Relaxed structures from a DFT study of S substituting for Al at the coincidence interface of NiAl(110) with two sheets of graphene

They can include metastable forms and reference structures, such as a clean host or a free molecule. Learned potentials proposed many of the starting structures, and made any amorphous part.

A periodic cell (Al53C80Ni54S), relaxed in r2SCAN+rVV10 with the first 58 atoms held:
188
Lattice="8.5725 0 0 0 12.1234 0 -4.1205 0 20.717" pbc="T T T"
C -2.242 1.199 15.523
C -0.816 1.199 15.523
C 2.044 1.199 15.521
C 3.47 1.199 15.521
C -2.959 2.412 15.52
C -0.099 2.412 15.523
C 1.327 2.412 15.523
C 4.187 2.412 15.52
C -2.242 3.624 15.518
C -0.817 3.624 15.521
C 2.045 3.624 15.52
C 3.47 3.624 15.517
C -2.959 4.836 15.518
C -0.098 4.836 15.52
C 1.327 4.836 15.518
C 4.188 4.836 15.517
C -2.242 6.049 15.521
C -0.816 6.049 15.519
C 2.044 6.049 15.517
C 3.47 6.049 15.518
C -2.959 7.262 15.518
C -0.098 7.261 15.52
C 1.327 7.261 15.518
C 4.188 7.262 15.517
C -2.242 8.473 15.518
C -0.817 8.473 15.521
C 2.045 8.473 15.52
C 3.47 8.473 15.517
C -2.959 9.685 15.52
C -0.099 9.686 15.523
C 1.327 9.686 15.523
C 4.187 9.686 15.52
C -2.242 10.898 15.523
C -0.816 10.898 15.523
C 2.044 10.899 15.521
C 3.47 10.899 15.521
C -2.96 12.11 15.522
C -0.098 12.11 15.523
C 1.327 12.11 15.521
C 4.188 12.11 15.52
Al -2.02 2.006 19.077
Al 0.838 2.009 19.075
Al 3.696 2.007 19.075
Al -2.019 6.049 19.073
Al 0.839 6.049 19.079
Al 3.695 6.049 19.073
Al -2.02 10.091 19.077
Al 0.838 10.088 19.075
Al 3.696 10.09 19.075
Ni -3.449 4.03 19.255
Ni -0.593 4.028 19.253
Ni 2.267 4.027 19.254
Ni -3.449 8.068 19.255
Ni -0.593 8.07 19.253
Ni 2.267 8.07 19.254
Ni -3.45 12.11 19.255
Ni -0.588 12.11 19.254
Ni 2.263 12.11 19.255
Al 2.1 8.069 0.45
Al 4.958 8.068 0.449
Al 7.816 8.068 0.45
Al 2.1 12.111 0.449
Al 7.816 12.111 0.45
Ni 0.672 2.009 0.476
Ni 3.529 2.007 0.478
Ni 6.387 2.008 0.478
Al 2.101 4.028 0.456
Al 4.958 4.028 0.457
Al 7.815 4.028 0.456
Ni 0.672 6.047 0.476
Ni 3.528 6.049 0.478
Ni 6.388 6.049 0.478
Ni 0.671 10.09 0.47
Ni 3.527 10.09 0.473
Ni 6.389 10.089 0.473
Al 4.958 12.111 0.451
Al 2.098 2.01 2.49
Al 4.958 2.008 2.487
Al 7.817 2.01 2.49
Ni 0.671 4.028 2.48
Ni 3.527 4.028 2.483
Ni 6.388 4.028 2.483
Al 2.098 6.046 2.489
Al 4.957 6.049 2.486
Al 7.818 6.046 2.49
Ni 0.671 8.065 2.465
Ni 3.524 8.073 2.463
Ni 6.391 8.073 2.463
Al 2.094 10.09 2.48
Al 4.958 10.09 2.476
Al 7.821 10.09 2.481
Ni 0.672 12.115 2.465
Ni 3.524 12.107 2.464
Ni 6.392 12.106 2.463
Ni 0.671 2.026 4.523
Ni 3.525 2 4.509
Ni 6.391 1.999 4.51
Al -0.781 4.028 4.53
Al 2.124 4.028 4.53
Al 4.958 4.028 4.512
Ni 0.672 6.03 4.523
Ni 3.524 6.057 4.509
Ni 6.39 6.057 4.509
Al -0.748 8.065 4.498
Al 2.091 8.064 4.498
Al 4.958 8.084 4.483
Ni 0.671 10.09 4.516
Ni 3.521 10.09 4.493
Ni 6.395 10.09 4.493
Al -0.748 12.115 4.499
Al 2.091 12.115 4.499
Al 4.958 12.096 4.484
Ni 0.672 0.002 6.525
Al 4.957 1.937 6.472
Al -0.769 2.017 6.547
Al 2.112 2.018 6.545
Ni 0.671 4.028 6.493
Al -0.769 6.039 6.545
Al 2.112 6.039 6.547
Al 4.957 6.12 6.471
Ni 0.671 8.054 6.525
Ni 3.52 8.08 6.499
Ni 6.396 8.081 6.499
Al -0.746 10.09 6.529
Al 2.09 10.089 6.528
Al 4.957 10.09 6.519
Ni 3.518 12.1 6.499
Ni 6.396 12.099 6.499
Ni 3.618 4.028 6.621
Ni 6.297 4.028 6.621
Ni 0.675 2 8.449
Ni 0.667 6.056 8.449
Ni 3.51 10.09 8.432
Ni 6.403 10.089 8.431
Ni 3.592 2.072 8.456
Ni 6.319 2.075 8.455
Ni 3.598 5.984 8.456
Ni 6.321 5.984 8.453
Ni 0.673 10.091 8.459
Al -0.778 0.012 8.619
Al 2.12 0.01 8.623
Al -0.682 4.026 8.614
Al 2.024 4.031 8.611
S 4.955 4.026 8.568
Al -0.777 8.047 8.622
Al 2.119 8.043 8.617
Al 4.958 8.094 8.606
Al 4.959 12.086 8.603
C 4.931 3.583 12.149
C 2.788 4.795 12.149
C -0.78 1.158 12.172
C 0.645 1.159 12.171
C 3.506 1.158 12.166
C 4.931 1.158 12.164
C -1.499 2.37 12.162
C 1.364 2.37 12.166
C 2.788 2.37 12.16
C 5.65 2.37 12.157
C -0.78 3.583 12.16
C 0.645 3.583 12.163
C 3.507 3.582 12.15
C -1.498 4.795 12.156
C 1.363 4.795 12.159
C 5.649 4.795 12.15
C -0.779 6.008 12.165
C 0.644 6.008 12.162
C 3.507 6.008 12.151
C 4.931 6.007 12.153
C -1.498 7.219 12.168
C 1.363 7.22 12.167
C 2.788 7.22 12.163
C 5.65 7.219 12.163
C -0.78 8.432 12.174
C 0.645 8.432 12.175
C 3.506 8.432 12.171
C 4.931 8.432 12.169
C -1.499 9.645 12.179
C 1.364 9.645 12.178
C 2.788 9.645 12.177
C 5.65 9.645 12.178
C -0.78 10.856 12.18
C 0.644 10.856 12.178
C 3.507 10.856 12.177
C 4.931 10.856 12.178
C -1.498 12.069 12.176
C 1.363 12.069 12.174
C 2.788 12.069 12.172
C 5.649 12.069 12.174

A periodic cell (Al53C80Ni54S), relaxed in r2SCAN+rVV10 with the first 58 atoms held:
188
Lattice="8.5725 0 0 0 12.1234 0 -4.1205 0 20.717" pbc="T T T"
C -2.242 1.199 15.523
C -0.816 1.199 15.523
C 2.044 1.199 15.521
C 3.47 1.199 15.521
C -2.959 2.412 15.52
C -0.099 2.412 15.523
C 1.327 2.412 15.523
C 4.187 2.412 15.52
C -2.242 3.624 15.518
C -0.817 3.624 15.521
C 2.045 3.624 15.52
C 3.47 3.624 15.517
C -2.959 4.836 15.518
C -0.098 4.836 15.52
C 1.327 4.836 15.518
C 4.188 4.836 15.517
C -2.242 6.049 15.521
C -0.816 6.049 15.519
C 2.044 6.049 15.517
C 3.47 6.049 15.518
C -2.959 7.262 15.518
C -0.098 7.261 15.52
C 1.327 7.261 15.518
C 4.188 7.262 15.517
C -2.242 8.473 15.518
C -0.817 8.473 15.521
C 2.045 8.473 15.52
C 3.47 8.473 15.517
C -2.959 9.685 15.52
C -0.099 9.686 15.523
C 1.327 9.686 15.523
C 4.187 9.686 15.52
C -2.242 10.898 15.523
C -0.816 10.898 15.523
C 2.044 10.899 15.521
C 3.47 10.899 15.521
C -2.96 12.11 15.522
C -0.098 12.11 15.523
C 1.327 12.11 15.521
C 4.188 12.11 15.52
Al -2.02 2.006 19.077
Al 0.838 2.009 19.075
Al 3.696 2.007 19.075
Al -2.019 6.049 19.073
Al 0.839 6.049 19.079
Al 3.695 6.049 19.073
Al -2.02 10.091 19.077
Al 0.838 10.088 19.075
Al 3.696 10.09 19.075
Ni -3.449 4.03 19.255
Ni -0.593 4.028 19.253
Ni 2.267 4.027 19.254
Ni -3.449 8.068 19.255
Ni -0.593 8.07 19.253
Ni 2.267 8.07 19.254
Ni -3.45 12.11 19.255
Ni -0.588 12.11 19.254
Ni 2.263 12.11 19.255
Al 2.101 4.027 0.45
Al 4.958 4.027 0.449
Al 7.815 4.027 0.45
Al 2.1 8.07 0.45
Al 4.959 8.07 0.449
Al 7.815 8.07 0.45
Ni 0.671 2.007 0.478
Ni 3.531 2.008 0.478
Ni 6.386 2.006 0.476
Ni 0.67 6.049 0.473
Ni 3.531 6.049 0.473
Ni 6.388 6.048 0.47
Ni 0.67 10.09 0.478
Ni 3.53 10.089 0.478
Ni 6.387 10.091 0.476
Al 2.101 12.11 0.457
Al 4.957 12.11 0.458
Al 7.815 12.11 0.456
Al 2.1 2.007 2.486
Al 4.96 2.005 2.49
Al 7.813 2.005 2.49
Ni 0.667 4.032 2.463
Ni 3.534 4.032 2.463
Ni 6.386 4.024 2.465
Al 2.1 6.048 2.475
Al 4.964 6.049 2.48
Al 7.81 6.048 2.48
Ni 0.667 8.065 2.463
Ni 3.534 8.065 2.463
Ni 6.387 8.073 2.465
Al 2.101 10.09 2.486
Al 4.96 10.092 2.49
Al 7.813 10.092 2.49
Ni 0.67 12.11 2.483
Ni 3.531 12.11 2.483
Ni 6.387 12.11 2.48
Ni 0.667 2.016 4.509
Ni 3.533 2.016 4.509
Ni 6.387 1.988 4.524
Al -0.766 4.023 4.498
Al 2.1 4.042 4.483
Al 4.967 4.023 4.498
Ni 0.664 6.048 4.492
Ni 3.537 6.048 4.492
Ni 6.387 6.048 4.516
Al -0.766 8.074 4.498
Al 2.101 8.054 4.483
Al 4.967 8.074 4.498
Ni 0.668 10.081 4.509
Ni 3.534 10.081 4.509
Ni 6.386 10.108 4.524
Al -0.733 12.11 4.53
Al 2.1 12.11 4.512
Al 4.934 12.11 4.53
Al -0.745 1.997 6.547
Al 4.945 1.997 6.547
Al 2.1 2.078 6.471
Ni 0.662 4.039 6.499
Ni 3.539 4.039 6.499
Ni 6.386 4.012 6.525
Al -0.767 6.048 6.527
Al 2.1 6.048 6.52
Al 4.968 6.048 6.527
Ni 0.661 8.058 6.499
Ni 3.539 8.058 6.499
Ni 6.387 8.084 6.525
Al 2.101 10.018 6.471
Al -0.745 10.099 6.547
Al 4.946 10.099 6.547
Ni 6.386 12.11 6.493
Ni 0.762 12.11 6.621
Ni 3.439 12.11 6.621
Ni 6.386 2.016 8.448
Ni 0.651 6.048 8.432
Ni 3.549 6.048 8.432
Ni 6.387 10.08 8.448
Ni 0.74 1.941 8.456
Ni 3.46 1.94 8.457
Ni 6.387 6.048 8.456
Ni 0.741 10.155 8.457
Ni 3.461 10.155 8.456
Al -0.738 4.003 8.622
Al 4.938 4.003 8.622
Al 2.1 4.054 8.601
Al 2.101 8.043 8.601
Al -0.738 8.094 8.622
Al 4.938 8.093 8.622
Al -0.834 12.11 8.611
S 2.098 12.11 8.569
Al 5.034 12.109 8.612
C 1.295 12.092 12.148
C 2.719 12.092 12.148
C -0.849 1.181 12.165
C 0.576 1.181 12.152
C 3.438 1.181 12.153
C 4.862 1.181 12.164
C -1.568 2.393 12.169
C 1.295 2.393 12.156
C 2.719 2.393 12.156
C 5.581 2.393 12.17
C -0.849 3.605 12.17
C 0.576 3.606 12.166
C 3.438 3.605 12.167
C 4.862 3.605 12.169
C -1.567 4.818 12.176
C 1.295 4.818 12.171
C 2.719 4.818 12.17
C 5.581 4.818 12.177
C -0.848 6.03 12.179
C 0.575 6.03 12.173
C 3.438 6.03 12.173
C 4.862 6.03 12.178
C -1.567 7.242 12.176
C 1.295 7.242 12.171
C 2.719 7.242 12.17
C 5.581 7.242 12.177
C -0.849 8.455 12.17
C 0.576 8.455 12.166
C 3.438 8.455 12.167
C 4.863 8.455 12.169
C -1.568 9.668 12.169
C 1.295 9.667 12.156
C 2.719 9.667 12.156
C 5.581 9.668 12.17
C -0.849 10.879 12.165
C 0.576 10.88 12.152
C 3.438 10.88 12.153
C 4.862 10.879 12.165
C -1.567 12.092 12.169
C 5.581 12.092 12.168

A slab (Al53C80Ni54S), relaxed in r2SCAN+rVV10 with the first 58 atoms held:
188
Lattice="8.5725 0 0 0 12.1234 0 0 0 30.2" pbc="T T F"
C 2.044 1.199 9.864
C 3.47 1.199 9.864
C 6.331 1.199 9.865
C 7.757 1.199 9.866
C 1.327 2.412 9.865
C 4.187 2.412 9.863
C 5.614 2.412 9.862
C 8.474 2.412 9.865
C 2.045 3.624 9.863
C 3.47 3.624 9.86
C 6.331 3.624 9.861
C 7.756 3.624 9.864
C 1.327 4.836 9.861
C 4.188 4.836 9.86
C 5.614 4.836 9.861
C 8.475 4.836 9.862
C 2.044 6.049 9.86
C 3.47 6.049 9.861
C 6.331 6.049 9.863
C 7.757 6.049 9.862
C 1.327 7.261 9.861
C 4.188 7.262 9.86
C 5.614 7.262 9.861
C 8.475 7.261 9.862
C 2.045 8.473 9.863
C 3.47 8.473 9.86
C 6.331 8.473 9.861
C 7.756 8.473 9.864
C 1.327 9.686 9.865
C 4.187 9.686 9.863
C 5.614 9.685 9.862
C 8.474 9.686 9.865
C 2.044 10.899 9.864
C 3.47 10.899 9.864
C 6.331 10.898 9.865
C 7.757 10.898 9.866
C 1.327 12.11 9.864
C 4.188 12.11 9.863
C 5.613 12.11 9.865
C 8.475 12.11 9.866
Al 0.838 2.009 13.417
Al 3.696 2.007 13.418
Al 6.553 2.006 13.42
Al 0.839 6.049 13.422
Al 3.695 6.049 13.416
Al 6.554 6.049 13.416
Al 0.838 10.088 13.417
Al 3.696 10.09 13.418
Al 6.553 10.091 13.42
Ni 2.267 4.027 13.597
Ni 5.124 4.03 13.598
Ni 7.98 4.028 13.596
Ni 2.267 8.07 13.597
Ni 5.124 8.068 13.598
Ni 7.98 8.07 13.596
Ni 2.263 12.11 13.598
Ni 5.123 12.11 13.597
Ni 7.985 12.11 13.596
C 0.687 1.2 6.493
C 3.549 1.201 6.493
C 4.974 1.2 6.493
C 7.835 1.201 6.494
C 1.406 2.413 6.493
C 2.83 2.413 6.492
C 5.692 2.413 6.493
C 7.117 2.413 6.493
C 0.687 3.625 6.492
C 3.549 3.625 6.492
C 4.974 3.625 6.492
C 7.835 3.625 6.492
C 1.406 4.838 6.492
C 2.83 4.838 6.491
C 5.692 4.838 6.492
C 7.117 4.838 6.492
C 0.687 6.05 6.491
C 3.549 6.05 6.491
C 4.974 6.05 6.491
C 7.835 6.05 6.492
C 1.406 7.262 6.492
C 2.83 7.262 6.491
C 5.692 7.262 6.492
C 7.117 7.262 6.492
C 0.687 8.474 6.492
C 3.549 8.475 6.492
C 4.974 8.474 6.492
C 7.835 8.475 6.492
C 1.406 9.687 6.493
C 2.83 9.687 6.493
C 5.692 9.687 6.493
C 7.117 9.687 6.493
C 0.687 10.899 6.493
C 3.549 10.899 6.493
C 4.974 10.899 6.493
C 7.835 10.899 6.494
C 1.406 12.112 6.494
C 2.83 12.111 6.493
C 5.692 12.112 6.494
C 7.117 12.111 6.494
Ni 2.265 2.01 15.538
Ni 5.122 2.005 15.534
Ni 7.985 2.006 15.534
Al 0.836 4.029 15.508
Al 3.696 4.028 15.51
Al 6.553 4.027 15.511
Ni 2.266 6.048 15.527
Ni 5.126 6.049 15.532
Ni 7.979 6.049 15.53
Al 0.836 8.069 15.508
Al 3.696 8.069 15.51
Al 6.552 8.071 15.512
Ni 2.265 10.087 15.538
Ni 5.121 10.092 15.535
Ni 7.984 10.091 15.534
Al 0.84 12.11 15.517
Al 3.691 12.111 15.515
Al 6.554 12.11 15.514
Al 0.841 2.006 17.55
Al 3.688 2.007 17.546
Al 6.557 2.005 17.539
Ni 2.262 4.032 17.516
Ni 5.122 4.025 17.524
Ni 7.985 4.026 17.525
Al 0.833 6.048 17.537
Al 3.696 6.048 17.535
Al 6.553 6.049 17.54
Ni 2.262 8.064 17.517
Ni 5.121 8.072 17.526
Ni 7.985 8.071 17.524
Al 0.841 10.09 17.549
Al 3.687 10.09 17.547
Al 6.557 10.092 17.539
Ni 2.264 12.111 17.549
Ni 5.117 12.11 17.53
Ni 7.99 12.11 17.534
Ni 5.123 2.011 19.545
Al 6.555 4.028 19.546
Ni 2.262 6.048 19.542
Al 6.555 8.069 19.546
Ni 5.122 10.086 19.546
Al 6.551 12.11 19.549
Ni 2.259 2.01 19.587
Ni 7.994 1.999 19.571
Al 0.837 4.027 19.559
Al 3.688 4.03 19.55
Ni 5.119 6.048 19.561
Ni 7.983 6.048 19.568
Al 0.837 8.07 19.559
Al 3.687 8.066 19.551
Ni 2.259 10.086 19.587
Ni 7.994 10.098 19.57
Al 0.862 12.11 19.598
Al 3.688 12.11 19.583
Ni 5.122 4.045 21.549
Ni 5.121 8.051 21.549
Al 0.828 1.996 21.613
Al 3.723 2.01 21.562
Al 6.534 2.014 21.551
Ni 2.261 3.996 21.583
Ni 7.97 4.024 21.569
Al 0.842 6.048 21.571
Al 3.673 6.048 21.572
Al 6.554 6.048 21.579
Ni 2.26 8.101 21.584
Ni 7.97 8.072 21.568
Al 0.828 10.101 21.612
Al 3.722 10.086 21.562
Al 6.535 10.082 21.552
Ni 5.148 12.11 21.558
Ni 7.97 12.11 21.561
Ni 2.328 12.11 21.678
Ni 2.34 1.963 23.501
Ni 5.142 2.037 23.474
Ni 7.887 2.026 23.48
Ni 2.239 6.048 23.491
Ni 5.116 6.048 23.478
Ni 7.996 6.048 23.493
Ni 2.338 10.134 23.502
Ni 5.14 10.06 23.475
Ni 7.889 10.073 23.48
Al 0.833 4.002 23.667
Al 6.532 4.046 23.691
Al 3.69 4.052 23.665
Al 3.689 8.044 23.665
Al 0.832 8.094 23.669
Al 6.534 8.051 23.69
Al 0.62 12.111 23.713
Al 6.493 12.11 23.674
S 2.793 12.11 24.379

A slab (Al53C80Ni54S), relaxed in r2SCAN+rVV10 with the first 58 atoms held:
188
Lattice="8.5725 0 0 0 12.1234 0 0 0 30.2" pbc="T T F"
C 2.044 1.199 9.864
C 3.47 1.199 9.864
C 6.331 1.199 9.865
C 7.757 1.199 9.866
C 1.327 2.412 9.865
C 4.187 2.412 9.863
C 5.614 2.412 9.862
C 8.474 2.412 9.865
C 2.045 3.624 9.863
C 3.47 3.624 9.86
C 6.331 3.624 9.861
C 7.756 3.624 9.864
C 1.327 4.836 9.861
C 4.188 4.836 9.86
C 5.614 4.836 9.861
C 8.475 4.836 9.862
C 2.044 6.049 9.86
C 3.47 6.049 9.861
C 6.331 6.049 9.863
C 7.757 6.049 9.862
C 1.327 7.261 9.861
C 4.188 7.262 9.86
C 5.614 7.262 9.861
C 8.475 7.261 9.862
C 2.045 8.473 9.863
C 3.47 8.473 9.86
C 6.331 8.473 9.861
C 7.756 8.473 9.864
C 1.327 9.686 9.865
C 4.187 9.686 9.863
C 5.614 9.685 9.862
C 8.474 9.686 9.865
C 2.044 10.899 9.864
C 3.47 10.899 9.864
C 6.331 10.898 9.865
C 7.757 10.898 9.866
C 1.327 12.11 9.864
C 4.188 12.11 9.863
C 5.613 12.11 9.865
C 8.475 12.11 9.866
Al 0.838 2.009 13.417
Al 3.696 2.007 13.418
Al 6.553 2.006 13.42
Al 0.839 6.049 13.422
Al 3.695 6.049 13.416
Al 6.554 6.049 13.416
Al 0.838 10.088 13.417
Al 3.696 10.09 13.418
Al 6.553 10.091 13.42
Ni 2.267 4.027 13.597
Ni 5.124 4.03 13.598
Ni 7.98 4.028 13.596
Ni 2.267 8.07 13.597
Ni 5.124 8.068 13.598
Ni 7.98 8.07 13.596
Ni 2.263 12.11 13.598
Ni 5.123 12.11 13.597
Ni 7.985 12.11 13.596
C 0.666 1.19 6.492
C 3.527 1.191 6.492
C 4.952 1.19 6.492
C 7.814 1.191 6.492
C 1.384 2.403 6.492
C 2.809 2.403 6.492
C 5.671 2.403 6.492
C 7.095 2.403 6.492
C 0.666 3.615 6.491
C 3.527 3.615 6.491
C 4.952 3.615 6.491
C 7.814 3.615 6.491
C 1.384 4.828 6.49
C 2.809 4.827 6.49
C 5.671 4.828 6.491
C 7.095 4.827 6.491
C 0.666 6.04 6.49
C 3.527 6.04 6.49
C 4.952 6.04 6.49
C 7.814 6.04 6.49
C 1.384 7.252 6.49
C 2.809 7.252 6.49
C 5.671 7.252 6.491
C 7.095 7.252 6.491
C 0.666 8.464 6.491
C 3.527 8.465 6.491
C 4.952 8.464 6.491
C 7.814 8.465 6.491
C 1.384 9.677 6.492
C 2.809 9.677 6.492
C 5.671 9.677 6.492
C 7.095 9.677 6.492
C 0.666 10.889 6.492
C 3.527 10.889 6.492
C 4.952 10.889 6.492
C 7.814 10.889 6.493
C 1.384 12.102 6.492
C 2.809 12.101 6.492
C 5.671 12.102 6.493
C 7.095 12.101 6.493
Ni 2.265 2.008 15.536
Ni 5.125 2.007 15.536
Ni 7.982 2.006 15.534
Al 0.837 4.028 15.508
Al 3.695 4.027 15.51
Al 6.553 4.028 15.509
Ni 2.265 6.049 15.531
Ni 5.126 6.049 15.531
Ni 7.981 6.049 15.528
Al 0.837 8.069 15.508
Al 3.695 8.07 15.51
Al 6.553 8.07 15.509
Ni 2.265 10.09 15.536
Ni 5.125 10.09 15.536
Ni 7.982 10.091 15.534
Al 0.837 12.11 15.517
Al 3.695 12.11 15.517
Al 6.553 12.111 15.515
Al 0.835 2.005 17.546
Al 3.695 2.007 17.543
Al 6.555 2.006 17.546
Ni 2.262 4.032 17.52
Ni 5.128 4.032 17.52
Ni 7.982 4.025 17.522
Al 0.832 6.049 17.538
Al 3.695 6.049 17.534
Al 6.558 6.049 17.538
Ni 2.261 8.065 17.52
Ni 5.128 8.066 17.521
Ni 7.981 8.073 17.522
Al 0.835 10.092 17.546
Al 3.695 10.09 17.543
Al 6.555 10.092 17.546
Ni 2.264 12.11 17.539
Ni 5.126 12.111 17.538
Ni 7.981 12.11 17.537
Al 3.695 4.043 19.539
Ni 2.258 6.049 19.549
Ni 5.132 6.049 19.549
Al 3.695 8.055 19.539
Ni 2.261 2.016 19.563
Ni 5.129 2.016 19.562
Ni 7.982 1.991 19.578
Al 0.829 4.024 19.554
Al 6.561 4.024 19.553
Ni 7.981 6.049 19.571
Al 0.829 8.074 19.554
Al 6.561 8.073 19.554
Ni 2.261 10.082 19.562
Ni 5.129 10.082 19.563
Ni 7.981 10.107 19.578
Al 0.86 12.111 19.585
Al 3.695 12.111 19.566
Al 6.53 12.11 19.585
Al 3.696 2.078 21.521
Al 3.695 10.02 21.521
Ni 7.981 12.111 21.55
Al 0.848 1.999 21.599
Al 6.542 1.999 21.597
Ni 2.256 4.038 21.556
Ni 5.133 4.039 21.556
Ni 7.982 4.014 21.581
Al 0.828 6.049 21.581
Al 3.695 6.049 21.572
Al 6.563 6.049 21.581
Ni 2.257 8.059 21.556
Ni 5.134 8.059 21.556
Ni 7.981 8.084 21.581
Al 0.848 10.099 21.597
Al 6.542 10.099 21.599
Ni 2.352 12.111 21.673
Ni 5.038 12.11 21.673
Ni 2.334 1.943 23.5
Ni 5.061 1.945 23.498
Ni 7.981 2.015 23.5
Ni 2.249 6.049 23.482
Ni 5.141 6.049 23.482
Ni 7.981 6.049 23.507
Ni 7.982 10.083 23.5
Ni 2.33 10.152 23.498
Ni 5.056 10.155 23.5
S 3.695 12.111 23.61
Al 0.857 4.004 23.681
Al 6.534 4.005 23.682
Al 3.696 4.053 23.664
Al 3.695 8.045 23.664
Al 0.857 8.093 23.682
Al 6.533 8.093 23.681
Al 0.763 12.11 23.672
Al 6.628 12.111 23.672
